Relaxed surfaces of C15Nb12Ta6S6Li (P-31m)

Miller indices refer to the conventional cell with roughly a = 5.5 Å, c = 19.9 Å. A slab's termination, or an adsorbate's site, needn't be the most stable one. Unless it was free, the lattice is the bulk crystal's, which may come from another functional.

A (0001) slab (30 C, 2 Li, 24 Nb, 12 S and 12 Ta atoms), relaxed in r2SCAN:
80
Lattice="5.4724 0 0 0 9.4785 0 0 0 34.8746" pbc="T T F"
Li 0.012 0 7.828
S 3.627 0 9.235
S 0.924 1.609 9.242
S 3.649 3.167 9.246
S 3.649 6.312 9.246
S 0.924 7.87 9.242
S 0.908 4.739 9.252
Nb 0.004 0 10.909
Nb 2.746 1.586 10.908
Nb 5.465 3.166 10.91
Nb 2.734 4.739 10.905
Nb 5.465 6.313 10.91
Nb 2.746 7.893 10.908
C 3.654 0 12.211
C 0.914 1.578 12.212
C 3.647 3.158 12.22
C 0.908 4.739 12.221
C 3.647 6.321 12.22
C 0.914 7.9 12.212
Ta 1.829 0 13.449
Ta 4.563 1.58 13.455
Ta 1.821 3.16 13.454
Ta 4.554 4.739 13.459
Ta 1.821 6.318 13.454
Ta 4.563 7.899 13.455
C 0.002 0 14.74
C 2.737 1.579 14.74
C -0.001 3.159 14.742
C 2.734 4.739 14.743
C -0.001 6.319 14.742
C 2.737 7.899 14.74
Nb 3.647 0 16.138
Nb 0.912 1.58 16.138
Nb 3.647 3.16 16.14
Nb 0.912 4.739 16.14
Nb 3.647 6.319 16.14
Nb 0.912 7.898 16.138
C 0 0 17.435
C 2.736 1.58 17.437
C 0 3.159 17.438
C 2.736 4.739 17.439
C 0 6.319 17.438
C 2.736 7.899 17.437
Nb 1.824 0 18.735
Nb 4.561 1.58 18.734
Nb 1.824 3.159 18.737
Nb 4.562 4.739 18.737
Nb 1.824 6.319 18.737
Nb 4.561 7.899 18.734
C 0.003 0 20.132
C 2.737 1.58 20.132
C 5.472 3.16 20.134
C 2.734 4.739 20.134
C 5.472 6.318 20.134
C 2.737 7.898 20.132
Ta 3.654 0 21.416
Ta 0.915 1.579 21.421
Ta 3.645 3.16 21.42
Ta 0.907 4.739 21.425
Ta 3.645 6.319 21.42
Ta 0.915 7.899 21.421
C 1.828 0 22.653
C 4.561 1.581 22.655
C 1.822 3.161 22.662
C 4.554 4.739 22.664
C 1.822 6.317 22.662
C 4.561 7.897 22.655
Nb 0.002 0 23.969
Nb 2.744 1.574 23.965
Nb 5.463 3.154 23.966
Nb 2.732 4.739 23.965
Nb 5.463 6.325 23.966
Nb 2.744 7.905 23.965
S 1.828 0 25.623
S 4.559 1.573 25.629
S 1.812 3.131 25.633
S 4.582 4.739 25.639
S 1.812 6.348 25.633
S 4.559 7.906 25.629
Li 2.724 4.739 27.046

A (11-22) slab (60 C, 4 Li, 48 Nb, 24 S and 24 Ta atoms), relaxed in r2SCAN:
160
Lattice="9.4785 0 0 0 20.7107 0 0 0 25.2626" pbc="T T F"
Nb 0 1.883 7.818
Nb 3.16 1.884 7.818
Nb 6.319 1.884 7.818
Nb 0 14.711 7.793
Nb 3.164 14.693 7.805
Nb 6.314 14.693 7.805
S 4.739 8.873 7.948
C 1.579 3.395 7.993
C 4.739 3.394 7.994
C 7.899 3.395 7.993
S 1.566 8.931 7.957
S 7.912 8.931 7.957
C 1.584 16.049 8.227
C 4.739 16.049 8.229
C 7.894 16.049 8.227
Li 0 10.756 8.566
C 1.58 0.712 8.717
C 4.739 0.711 8.717
C 7.899 0.712 8.717
Ta 0 4.74 8.701
Ta 3.161 4.745 8.702
Ta 6.318 4.745 8.702
S 1.569 13.039 8.658
S 4.739 13.042 8.701
S 7.909 13.039 8.658
C 1.582 6.227 9.028
C 4.739 6.218 9.032
C 7.896 6.227 9.028
Ta 0 17.381 9.03
Ta 3.16 17.378 9.031
Ta 6.319 17.378 9.031
Nb 0 7.743 9.4
Nb 3.165 7.753 9.394
Nb 6.314 7.753 9.394
C 1.579 18.807 9.438
C 4.739 18.808 9.437
C 7.899 18.807 9.438
Nb 0 20.372 9.877
Nb 3.159 20.371 9.878
Nb 6.319 20.371 9.878
Nb 1.58 2.485 10.191
Nb 4.739 2.484 10.192
Nb 7.898 2.485 10.191
Nb 1.576 15.027 10.319
Nb 4.739 15.036 10.321
Nb 7.902 15.027 10.319
C 0 4.105 10.647
C 3.16 4.105 10.649
C 6.319 4.105 10.649
S 0 9.836 10.836
S 3.151 9.836 10.802
S 6.327 9.836 10.802
C 0 16.572 10.925
C 3.157 16.572 10.927
C 6.322 16.572 10.927
Ta 1.58 5.63 11.184
Ta 4.739 5.633 11.178
Ta 7.899 5.63 11.184
Li 4.739 11.756 11.182
C 0 1.439 11.352
C 3.159 1.44 11.353
C 6.319 1.44 11.353
Ta 1.578 18.077 11.54
Ta 4.739 18.079 11.539
Ta 7.9 18.077 11.54
C 3.159 7.046 11.645
C 6.32 7.046 11.645
C 0 7.043 11.65
S 0 13.69 11.658
S 3.15 13.696 11.661
S 6.328 13.696 11.661
C 0 19.503 12.018
C 3.159 19.503 12.017
C 6.319 19.503 12.017
Nb 1.582 8.529 12.211
Nb 4.739 8.527 12.205
Nb 7.897 8.529 12.211
Nb 1.579 0.381 12.514
Nb 4.739 0.38 12.515
Nb 7.899 0.381 12.514
Nb 0 3.235 12.747
Nb 3.16 3.234 12.748
Nb 6.318 3.234 12.748
Nb 0 15.798 13.057
Nb 3.158 15.796 13.051
Nb 6.321 15.796 13.051
C 1.58 4.823 13.246
C 4.739 4.822 13.244
C 7.899 4.823 13.246
S 1.589 10.63 13.601
S 4.739 10.635 13.605
S 7.89 10.63 13.601
C 1.58 17.279 13.618
C 4.739 17.282 13.613
C 7.898 17.279 13.618
Ta 0 6.247 13.723
Ta 3.161 6.249 13.722
Ta 6.317 6.249 13.722
C 1.58 2.175 13.91
C 4.739 2.176 13.911
C 7.898 2.175 13.91
Li 0 12.569 14.08
Ta 0 18.692 14.084
Ta 3.159 18.696 14.079
Ta 6.319 18.696 14.079
C 1.582 7.753 14.336
C 4.739 7.753 14.337
C 7.896 7.753 14.336
S 4.739 14.49 14.426
S 1.588 14.49 14.461
S 7.89 14.49 14.461
C 1.58 20.221 14.614
C 4.739 20.22 14.615
C 7.899 20.221 14.614
Nb 0 9.289 14.941
Nb 3.163 9.299 14.944
Nb 6.315 9.299 14.944
Nb 0 1.131 15.071
Nb 3.159 1.13 15.072
Nb 6.319 1.13 15.072
Nb 1.58 3.955 15.384
Nb 4.739 3.954 15.386
Nb 7.898 3.955 15.384
C 0 5.518 15.826
C 3.16 5.519 15.824
C 6.319 5.519 15.824
Nb 1.574 16.572 15.869
Nb 4.739 16.583 15.862
Nb 7.904 16.572 15.869
Ta 1.58 6.948 16.232
Ta 4.739 6.945 16.233
Ta 7.899 6.948 16.232
C 0 18.107 16.231
C 3.157 18.098 16.234
C 6.321 18.098 16.234
C 0 2.903 16.545
C 3.159 2.903 16.546
C 6.319 2.903 16.546
S 0 11.284 16.562
S 3.17 11.287 16.604
S 6.308 11.287 16.604
Ta 1.579 19.581 16.561
Ta 4.739 19.585 16.562
Ta 7.9 19.581 16.561
Li 4.739 13.57 16.697
C 0 8.277 17.034
C 3.155 8.277 17.035
C 6.323 8.277 17.035
C 0 0.221 17.269
C 3.16 0.22 17.27
C 6.319 0.22 17.27
S 3.173 15.395 17.305
S 6.305 15.395 17.305
S 0 15.452 17.315
Nb 1.579 1.731 17.445
Nb 4.739 1.732 17.445
Nb 7.899 1.731 17.445
Nb 1.575 9.632 17.458
Nb 4.739 9.614 17.469
Nb 7.904 9.632 17.458

A (11-21) slab (60 C, 4 Li, 48 Nb, 24 S and 24 Ta atoms), relaxed in r2SCAN with the first 61 atoms held:
160
Lattice="9.4785 0 0 -4.7393 20.1611 0 0 0 26.6835" pbc="T T F"
S 0 12.168 11.283
S 3.153 12.17 11.294
S 6.325 12.17 11.294
C 1.58 3.043 11.62
C 4.739 3.043 11.62
C 7.899 3.043 11.62
Ta -1.579 16.463 11.623
Ta 1.579 16.463 11.623
Ta 4.739 16.463 11.623
C 1.58 0.371 11.986
C 4.739 0.371 11.986
C 7.899 0.371 11.986
Ta 0 4.441 12.35
Ta 3.16 4.441 12.349
Ta 6.319 4.441 12.349
C -3.16 17.861 12.352
C 0 17.861 12.352
C 3.16 17.861 12.352
S -1.586 8.734 12.678
S 1.586 8.734 12.678
S 4.739 8.736 12.689
Nb -3.16 14.064 12.872
Nb 0 14.068 12.872
Nb 3.16 14.064 12.872
C 1.58 5.792 13.085
C 4.739 5.792 13.086
C 7.898 5.792 13.085
Nb -1.58 19.37 13.066
Nb 1.58 19.37 13.066
Nb 4.739 19.37 13.066
Li 0 10.638 13.342
Nb 1.58 1.905 13.617
Nb 4.739 1.905 13.618
Nb 7.899 1.905 13.617
C -1.58 15.484 13.599
C 1.58 15.484 13.599
C 4.739 15.483 13.598
Nb 0 7.207 13.812
Nb 3.16 7.212 13.811
Nb 6.319 7.212 13.811
S -1.586 12.541 14.005
S 1.586 12.541 14.005
S 4.739 12.539 13.994
C 0 3.414 14.331
C 3.16 3.414 14.331
C 6.319 3.414 14.331
Ta -3.16 16.834 14.334
Ta 0 16.834 14.334
Ta 3.16 16.834 14.334
C 0 0.743 14.697
C 3.16 0.743 14.697
C 6.319 0.743 14.697
Ta 1.579 4.812 15.06
Ta 4.739 4.813 15.061
Ta 7.899 4.812 15.06
C -1.58 18.232 15.063
C 1.58 18.232 15.063
C 4.739 18.232 15.063
S 0 9.107 15.4
S 3.153 9.106 15.389
S 6.325 9.106 15.389
Nb -3.154 13.581 7.544
Nb 0 13.582 7.539
Nb 3.154 13.581 7.544
C -1.582 14.886 8.104
C 1.582 14.886 8.104
C 4.739 14.882 8.107
S -1.577 11.848 8.231
S 1.577 11.848 8.231
S 4.739 11.839 8.244
Nb 1.58 1.252 8.527
Nb 4.739 1.252 8.527
Nb 7.899 1.252 8.527
C 0 2.734 8.892
C 3.16 2.736 8.891
C 6.319 2.736 8.891
Ta -3.16 16.112 9.057
Ta 0 16.111 9.057
Ta 3.16 16.112 9.057
C -1.58 20.143 9.28
C 1.58 20.143 9.28
C 4.739 20.142 9.28
S 0 8.179 9.722
S 3.166 8.21 9.715
S 6.313 8.21 9.715
C -1.58 17.473 9.659
C 1.58 17.473 9.659
C 4.739 17.474 9.657
Ta 1.579 3.977 9.78
Ta 4.739 3.972 9.778
Ta 7.9 3.977 9.78
Nb -1.582 13.629 10.075
Nb 1.582 13.629 10.075
Nb 4.739 13.636 10.08
C 0 5.377 10.349
C 3.158 5.384 10.347
C 6.321 5.384 10.347
Nb -3.158 18.964 10.318
Nb 0 18.965 10.318
Nb 3.158 18.964 10.318
Li 4.739 10.05 10.389
C 0 15.087 10.85
C -3.158 15.089 10.852
C 3.158 15.089 10.852
Nb 0 1.539 10.962
Nb 3.159 1.541 10.962
Nb 6.319 1.541 10.962
Nb 4.739 6.844 10.972
Nb -1.573 6.853 10.974
Nb 1.573 6.853 10.974
Nb -1.588 14.441 15.703
Nb 1.588 14.441 15.703
Nb 4.739 14.425 15.704
Nb -3.16 19.734 15.722
Nb 0 19.735 15.723
Nb 3.16 19.734 15.722
C 0 6.19 15.836
C 3.159 6.188 15.834
C 6.319 6.188 15.834
Li 4.739 11.225 16.243
C -3.156 15.89 16.335
C 0 15.897 16.329
C 3.156 15.89 16.335
Nb 0 2.307 16.364
Nb 3.16 2.309 16.364
Nb 6.319 2.309 16.364
Nb -1.591 7.635 16.615
Nb 1.591 7.635 16.615
Nb 4.739 7.638 16.602
Ta -1.578 17.303 16.904
Ta 1.578 17.303 16.904
Ta 4.739 17.3 16.902
C 1.58 3.798 17.024
C 4.739 3.798 17.025
C 7.899 3.798 17.024
S 3.165 13.05 16.955
S 6.314 13.05 16.955
Li 0 10.864 17.117
S 0 13.179 17.061
C 1.579 1.132 17.404
C 4.739 1.133 17.402
C 7.899 1.132 17.404
Ta 0 5.157 17.626
Ta 3.16 5.157 17.626
Ta 6.319 5.157 17.626
C -3.16 18.539 17.791
C 0 18.538 17.796
C 3.16 18.539 17.791
Nb -1.58 20.024 18.157
Nb 1.58 20.024 18.157
Nb 4.739 20.024 18.157
S -1.575 9.423 18.492
S 1.575 9.423 18.492
S 4.739 9.43 18.451
C 1.582 6.384 18.579
C 4.739 6.386 18.573
C 7.896 6.384 18.579
Nb 3.166 7.684 19.146
Nb 6.312 7.684 19.146
Nb 0 7.661 19.168

A (11-23) slab (75 C, 5 Li, 60 Nb, 30 S and 30 Ta atoms), relaxed in r2SCAN with the first 71 atoms held:
200
Lattice="9.4785 0 0 -4.7393 21.5955 0 0 0 27.8832" pbc="T T F"
C -3.159 17.113 11.708
C 0 17.113 11.708
C 3.159 17.113 11.708
Ta -1.579 18.605 12.081
Ta 1.579 18.605 12.081
Ta 4.739 18.605 12.081
C -3.16 20.141 12.436
C 0 20.141 12.436
C 3.16 20.141 12.436
S 3.153 10.349 12.512
S 6.325 10.349 12.512
S 0 10.353 12.522
Nb 1.58 2.934 12.604
Nb 4.739 2.934 12.605
Nb 7.899 2.934 12.604
Nb 0 0.186 12.748
Nb 3.159 0.186 12.748
Nb 6.319 0.186 12.748
Li 4.739 12.358 12.676
S -3.153 14.367 12.841
S 0 14.363 12.83
S 3.153 14.367 12.841
C 0 4.574 12.917
C 3.16 4.574 12.917
C 6.319 4.574 12.917
Ta 1.579 6.111 13.271
Ta 4.739 6.111 13.272
Ta 7.899 6.111 13.271
C 0 7.603 13.645
C 3.159 7.603 13.644
C 6.32 7.603 13.644
C 0 2.08 13.942
C 3.16 2.08 13.942
C 6.319 2.08 13.942
Nb -3.16 16.596 13.893
Nb 0 16.601 13.891
Nb 3.16 16.596 13.893
Nb -1.58 9.159 13.991
Nb 1.58 9.159 13.991
Nb 4.739 9.155 13.992
C -1.58 18.153 14.239
C 1.58 18.153 14.239
C 4.739 18.153 14.238
Ta -3.16 19.645 14.612
Ta 0 19.645 14.611
Ta 3.16 19.645 14.612
S -1.586 11.389 15.043
S 1.586 11.389 15.043
C -1.58 21.181 14.967
C 1.58 21.181 14.967
C 4.739 21.182 14.967
Nb 0 3.975 15.135
Nb 3.159 3.974 15.135
Nb 6.319 3.974 15.135
S 4.739 11.393 15.053
Li 0 13.398 15.207
Nb 1.58 1.226 15.279
Nb 4.739 1.226 15.279
Nb 7.899 1.226 15.279
C 1.58 5.614 15.447
C 4.739 5.614 15.447
C 7.899 5.614 15.447
S -1.586 15.407 15.372
S 1.586 15.407 15.372
S 4.739 15.403 15.361
Ta 0 7.151 15.803
Ta 3.16 7.151 15.802
Ta 6.319 7.151 15.802
C -1.58 8.643 16.175
C 1.58 8.643 16.175
C 4.739 8.643 16.176
S 3.163 7.969 7.134
S 6.316 7.969 7.134
S 0 7.958 7.162
Li 4.739 9.656 7.504
Nb 1.579 1.032 7.87
Nb 4.739 1.028 7.871
Nb 7.9 1.032 7.87
C 0 2.545 7.87
C 3.16 2.544 7.87
C 6.319 2.544 7.87
Ta 1.579 3.968 8.425
Ta 4.739 3.958 8.423
Ta 7.899 3.968 8.425
C 0 5.461 8.573
C 3.157 5.466 8.566
C 6.322 5.466 8.566
Nb 1.569 7.019 8.738
Nb 4.739 6.99 8.745
Nb 7.91 7.019 8.738
Nb 0 14.82 8.84
Nb -3.166 14.805 8.856
Nb 3.166 14.805 8.856
C -1.58 21.583 8.923
C 1.58 21.583 8.923
C 4.739 21.584 8.923
C -1.584 16.203 9.084
C 1.584 16.203 9.084
C 4.739 16.203 9.088
Ta -3.159 17.629 9.697
Ta 0 17.63 9.696
Ta 3.159 17.629 9.697
S -1.587 9.262 9.855
S 1.587 9.262 9.855
S 4.739 9.259 9.873
S -1.571 13.286 9.935
S 1.571 13.286 9.935
C -1.579 19.094 9.932
C 1.579 19.094 9.932
C 4.739 19.094 9.931
S 4.739 13.287 9.97
Nb 0 1.909 10.162
Nb 3.159 1.909 10.162
Nb 6.319 1.909 10.162
Li 0 11.185 10.242
Nb -3.159 20.705 10.213
Nb 0 20.704 10.214
Nb 3.159 20.705 10.213
C 1.58 3.568 10.435
C 4.739 3.567 10.433
C 7.899 3.568 10.435
Ta 0 5.142 10.797
Ta 3.16 5.14 10.801
Ta 6.319 5.14 10.801
C 1.581 6.594 11.075
C 4.739 6.592 11.079
C 7.898 6.594 11.075
Nb -1.58 15.488 11.304
Nb 1.58 15.488 11.304
Nb 4.739 15.497 11.306
C 1.579 1.035 11.446
C 4.739 1.036 11.446
C 7.899 1.035 11.446
Nb 0 8.113 11.397
Nb 3.158 8.118 11.401
Nb 6.32 8.118 11.401
C 1.58 3.125 16.437
C 4.739 3.126 16.436
C 7.898 3.125 16.437
Nb -1.577 17.64 16.479
Nb 1.577 17.64 16.479
Nb 4.739 17.647 16.479
Nb 0 10.262 16.576
Nb 3.16 10.27 16.579
Nb 6.319 10.27 16.579
C -3.159 19.162 16.808
C 0 19.166 16.804
C 3.159 19.162 16.808
Ta -1.58 20.605 17.092
Ta 1.58 20.605 17.092
Ta 4.739 20.607 17.093
C 1.58 0.593 17.448
C 4.739 0.592 17.448
C 7.899 0.593 17.448
Nb 0 2.252 17.721
Nb 3.16 2.252 17.721
Nb 6.319 2.252 17.721
Nb 1.58 5.052 17.668
Nb 4.739 5.051 17.669
Nb 7.899 5.052 17.668
Li 4.739 14.59 17.661
C 0 6.666 17.949
C 3.159 6.666 17.949
C 6.319 6.666 17.949
S 0 12.465 17.89
S 3.169 12.472 17.932
S 6.31 12.472 17.932
S -3.152 16.505 18.029
S 0 16.52 18.02
S 3.152 16.505 18.029
Ta -1.58 8.133 18.187
Ta 1.58 8.133 18.187
Ta 4.739 8.13 18.188
C 0 9.559 18.794
C 3.155 9.559 18.797
C 6.323 9.559 18.797
C 0 4.173 18.957
C 3.16 4.173 18.958
C 6.319 4.173 18.958
Nb 4.739 10.943 19.036
Nb -1.573 10.961 19.02
Nb 1.573 10.961 19.02
Nb -3.164 18.738 19.173
Nb 0 18.725 19.179
Nb 3.164 18.738 19.173
C -1.582 20.3 19.314
C 1.582 20.3 19.314
C 4.739 20.298 19.324
Ta 1.58 0.197 19.461
Ta 4.739 0.194 19.46
Ta 7.899 0.197 19.461
C 0 1.621 20.014
C 3.159 1.62 20.012
C 6.319 1.62 20.012
Nb 1.58 3.13 20.013
Nb 4.739 3.129 20.013
Nb 7.899 3.13 20.013
S 4.739 17.804 20.745
S -1.581 17.826 20.757
S 1.581 17.826 20.757

A (11-23) slab (75 C, 5 Li, 60 Nb, 30 S and 30 Ta atoms), relaxed in r2SCAN with the first 67 atoms held:
200
Lattice="9.4785 0 0 -4.7393 21.5955 0 0 0 27.6557" pbc="T T F"
C 0 2.494 11.537
C 3.16 2.494 11.537
C 6.319 2.494 11.537
Ta 1.579 4.031 11.892
Ta 4.739 4.031 11.893
Ta 7.899 4.031 11.892
C 0 5.523 12.266
C 3.159 5.522 12.265
C 6.32 5.522 12.265
Nb -3.16 14.516 12.513
Nb 0 14.52 12.512
Nb 3.16 14.516 12.513
C 0 0 12.562
C 3.16 0 12.562
C 6.319 0 12.562
Nb 1.58 7.079 12.611
Nb 4.739 7.075 12.613
Nb 7.899 7.079 12.611
C -1.58 16.073 12.86
C 1.58 16.073 12.86
C 4.739 16.073 12.859
Ta -3.16 17.565 13.233
Ta 0 17.565 13.232
Ta 3.16 17.565 13.233
C -1.58 19.101 13.587
C 1.58 19.101 13.587
C 4.739 19.101 13.587
S -1.586 9.309 13.663
S 1.586 9.309 13.663
S 4.739 9.313 13.674
Nb 0 1.894 13.756
Nb 3.159 1.894 13.756
Nb 6.319 1.894 13.756
Li 0 11.318 13.828
Nb -3.159 20.741 13.9
Nb 0 20.741 13.899
Nb 3.159 20.741 13.9
S -1.586 13.327 13.992
S 1.586 13.327 13.992
S 4.739 13.322 13.982
C 1.58 3.534 14.068
C 4.739 3.534 14.068
C 7.899 3.534 14.068
Ta 0 5.071 14.423
Ta 3.16 5.071 14.423
Ta 6.319 5.071 14.423
C 1.58 6.562 14.796
C 4.739 6.563 14.797
C 7.898 6.562 14.796
Nb -1.58 15.556 15.044
Nb 1.58 15.556 15.044
Nb 4.739 15.561 15.043
C 1.58 1.04 15.093
C 4.739 1.04 15.093
C 7.899 1.04 15.093
Nb 0 8.115 15.144
Nb 3.16 8.119 15.142
Nb 6.319 8.119 15.142
C -3.159 17.113 15.391
C 0 17.113 15.39
C 3.159 17.113 15.391
Ta -1.579 18.605 15.764
Ta 1.579 18.605 15.764
Ta 4.739 18.605 15.763
C -3.16 20.141 16.118
C 0 20.141 16.118
C 3.16 20.141 16.118
Nb 3.163 12.849 7.404
Nb 6.315 12.849 7.404
Nb 0 12.865 7.39
C -1.583 14.239 7.665
C 1.583 14.239 7.665
C 4.739 14.238 7.667
C -1.579 19.783 7.763
C 1.579 19.783 7.763
C 4.739 19.78 7.766
Ta -3.16 15.678 8.311
Ta 0 15.682 8.309
Ta 3.16 15.678 8.311
S 4.739 6.912 8.358
S 1.568 6.964 8.353
S 7.911 6.964 8.353
S -1.568 11.297 8.429
S 1.568 11.297 8.429
S 4.739 11.304 8.468
C -1.58 17.109 8.536
C 1.58 17.109 8.536
C 4.739 17.109 8.537
Li 0 8.851 8.72
Nb -3.159 18.82 8.77
Nb 0 18.821 8.767
Nb 3.159 18.82 8.77
Nb -1.579 21.443 8.878
Nb 1.579 21.443 8.878
Nb 4.739 21.442 8.878
C 1.579 1.473 8.959
C 4.739 1.471 8.96
C 7.9 1.473 8.959
Ta 0 2.864 9.5
Ta 3.161 2.87 9.501
Ta 6.318 2.87 9.501
C 1.582 4.39 9.708
C 4.739 4.381 9.713
C 7.896 4.39 9.708
Nb 0 5.95 9.921
Nb 3.165 5.962 9.916
Nb 6.313 5.962 9.916
Nb -1.579 13.47 9.855
Nb 1.579 13.47 9.855
Nb 4.739 13.48 9.856
C -3.16 20.591 10.12
C 0 20.589 10.121
C 3.16 20.591 10.12
C -3.158 15.079 10.294
C 0 15.079 10.291
C 3.158 15.079 10.294
Ta -1.579 16.641 10.737
Ta 1.579 16.641 10.737
Ta 4.739 16.643 10.736
S 3.155 8.194 11.048
S 6.323 8.194 11.048
S 0 8.196 11.074
C -3.159 18.094 11.068
C 0 18.093 11.069
C 3.159 18.094 11.068
Li 4.739 10.201 11.151
Nb 1.58 0.861 11.301
Nb 4.739 0.86 11.301
Nb 7.899 0.861 11.301
S 0 12.287 11.326
S 3.156 12.29 11.328
S 6.323 12.29 11.328
Nb -1.58 19.715 11.424
Nb 1.58 19.715 11.424
Nb 4.739 19.716 11.424
Nb 1.58 2.951 16.25
Nb 4.739 2.951 16.25
Nb 7.898 2.951 16.25
Nb 0 0.183 16.384
Nb 3.16 0.182 16.384
Nb 6.319 0.182 16.384
S 0 10.348 16.359
S 3.157 10.346 16.357
S 6.322 10.346 16.357
Li 4.739 12.452 16.457
C 0 4.575 16.579
C 3.159 4.575 16.578
C 6.319 4.575 16.578
S -3.155 14.443 16.612
S 0 14.443 16.588
S 3.155 14.443 16.612
Ta 1.58 6.049 16.883
Ta 4.739 6.047 16.885
Ta 7.898 6.049 16.883
C 0 7.578 17.374
C 3.157 7.578 17.369
C 6.321 7.578 17.369
C 0 2.072 17.565
C 3.159 2.072 17.566
C 6.32 2.072 17.566
Nb -3.166 16.673 17.748
Nb 0 16.686 17.743
Nb 3.166 16.673 17.748
Nb -1.578 9.164 17.839
Nb 1.578 9.164 17.839
Nb 4.739 9.154 17.839
C -1.582 18.238 17.959
C 1.582 18.238 17.959
C 4.739 18.246 17.952
Ta -3.161 19.745 18.144
Ta 3.161 19.745 18.144
Ta 0 19.75 18.146
Nb 0 4.034 18.643
Nb 3.159 4.034 18.643
Nb 6.319 4.034 18.643
Nb 1.58 1.101 18.688
Nb 4.739 1.103 18.687
Nb 7.899 1.101 18.688
C -1.579 21.161 18.719
C 1.579 21.161 18.719
C 4.739 21.162 18.718
Li 0 13.791 18.942
C 1.579 5.395 19.135
C 4.739 5.394 19.136
C 7.899 5.395 19.135
S 4.739 11.296 19.243
Ta 0 6.953 19.344
Ta 3.16 6.956 19.343
Ta 6.319 6.956 19.343
S -1.568 11.304 19.281
S 1.568 11.304 19.281
S -1.568 15.671 19.315
S 1.568 15.671 19.315
S 4.739 15.72 19.309
C -1.584 8.338 20.01
C 1.584 8.338 20.01
C 4.739 8.336 20.01
Nb 0 9.723 20.306
Nb 3.164 9.739 20.294
Nb 6.314 9.739 20.294

A (11-20) slab (60 C, 4 Li, 48 Nb, 24 S and 24 Ta atoms), relaxed in r2SCAN with the first 80 atoms held:
160
Lattice="9.4785 0 0 0 19.9746 0 0 0 28.5811" pbc="T T F"
Nb 1.58 1.298 12.01
Nb 4.739 1.298 12.011
Nb 7.899 1.298 12.01
C 1.58 5.221 12.01
C 4.739 5.221 12.011
C 7.898 5.221 12.01
S 1.586 8.192 12.007
S 4.739 8.192 12.018
S 7.892 8.192 12.007
Ta 1.579 15.992 12.011
Ta 4.739 15.992 12.01
Ta 7.899 15.992 12.011
C 0 0 12.922
C 3.16 0 12.922
C 6.319 0 12.922
C 0 2.696 12.922
C 3.16 2.697 12.922
C 6.319 2.697 12.922
Nb 0 6.525 12.922
Nb 3.16 6.529 12.922
Nb 6.319 6.529 12.922
Li 0 9.987 12.922
Nb 0 13.45 12.922
Nb 3.16 13.445 12.922
Nb 6.319 13.445 12.922
C 0 17.278 12.922
C 3.16 17.278 12.922
C 6.319 17.278 12.922
Ta 1.579 3.983 13.834
Ta 4.739 3.983 13.835
Ta 7.899 3.983 13.834
S 1.586 11.783 13.838
S 4.739 11.783 13.827
S 7.892 11.783 13.838
C 1.58 14.754 13.835
C 4.739 14.754 13.834
C 7.898 14.754 13.835
Nb 1.58 18.676 13.835
Nb 4.739 18.676 13.834
Nb 7.899 18.676 13.835
Nb 0 1.298 14.747
Nb 3.159 1.298 14.746
Nb 6.319 1.298 14.746
C 0 5.221 14.747
C 3.159 5.221 14.746
C 6.32 5.221 14.746
S 3.153 8.192 14.743
S 6.325 8.192 14.743
Ta 0 15.992 14.746
Ta 3.16 15.992 14.747
Ta 6.319 15.992 14.747
S 0 8.192 14.754
C 1.58 0 15.659
C 4.739 0 15.659
C 7.899 0 15.659
C 1.58 2.697 15.659
C 4.739 2.696 15.659
C 7.899 2.697 15.659
Nb 1.58 6.529 15.659
Nb 4.739 6.525 15.659
Nb 7.899 6.529 15.659
Li 4.739 9.987 15.659
Nb 1.58 13.445 15.659
Nb 4.739 13.45 15.659
Nb 7.899 13.445 15.659
C 1.58 17.278 15.659
C 4.739 17.278 15.659
C 7.899 17.278 15.659
Ta 0 3.983 16.571
Ta 3.16 3.983 16.57
Ta 6.319 3.983 16.57
S 0 11.783 16.563
S 3.153 11.783 16.574
S 6.325 11.783 16.574
C 0 14.754 16.57
C 3.159 14.754 16.571
C 6.32 14.754 16.571
Nb 0 18.676 16.571
Nb 3.159 18.676 16.571
Nb 6.319 18.676 16.571
Nb 0 13.779 7.527
Nb 3.158 13.777 7.528
Nb 6.321 13.777 7.528
S 1.578 11.958 7.929
S 7.9 11.958 7.929
S 4.739 11.949 7.953
C 1.582 14.971 8.287
C 4.739 14.969 8.29
C 7.896 14.971 8.287
Ta 0 16.037 9.419
Ta 3.16 16.034 9.421
Ta 6.319 16.034 9.421
Nb 0 1.367 9.591
Nb 3.16 1.368 9.592
Nb 6.319 1.368 9.592
Nb 1.576 13.433 10.04
Nb 4.739 13.442 10.047
Nb 7.903 13.433 10.04
C 1.579 -0.001 10.162
C 4.739 -0.001 10.162
C 7.899 -0.001 10.162
C 1.58 2.792 10.17
C 4.739 2.793 10.169
C 7.899 2.792 10.17
C 1.58 17.29 10.206
C 4.739 17.289 10.205
C 7.899 17.29 10.206
Li 4.739 10.022 10.606
S 0 11.799 10.985
S 3.145 11.804 10.998
S 6.334 11.804 10.998
C 0 14.749 11.042
C 3.157 14.747 11.046
C 6.321 14.747 11.046
Nb 0 18.664 11.056
Nb 3.159 18.662 11.056
Nb 6.319 18.662 11.056
Ta 0 3.894 11.237
Ta 3.159 3.894 11.237
Ta 6.319 3.894 11.237
Ta 1.58 16.081 17.344
Ta 4.739 16.081 17.344
Ta 7.899 16.081 17.344
Nb 1.58 1.312 17.525
Nb 4.739 1.311 17.525
Nb 7.899 1.312 17.525
C 1.582 5.227 17.536
C 4.739 5.225 17.539
C 7.896 5.227 17.536
S 1.594 8.17 17.584
S 4.739 8.176 17.596
S 7.884 8.17 17.584
Li 0 9.952 17.975
C 0 0.001 18.419
C 3.16 0.001 18.42
C 6.319 0.001 18.42
C 0 2.685 18.376
C 3.16 2.685 18.375
C 6.319 2.685 18.375
C 0 17.182 18.412
C 3.159 17.182 18.411
C 6.319 17.182 18.411
Nb 0 6.533 18.534
Nb 3.164 6.542 18.541
Nb 6.315 6.542 18.541
Nb 1.579 18.607 18.99
Nb 4.739 18.608 18.99
Nb 7.899 18.607 18.99
Ta 1.579 3.941 19.16
Ta 4.739 3.938 19.162
Ta 7.899 3.941 19.16
C 0 5.006 20.291
C 3.157 5.003 20.294
C 6.321 5.003 20.294
S 0 8.026 20.628
S 3.161 8.017 20.652
S 6.318 8.017 20.652
Nb 1.582 6.197 21.053
Nb 4.739 6.195 21.054
Nb 7.897 6.197 21.053
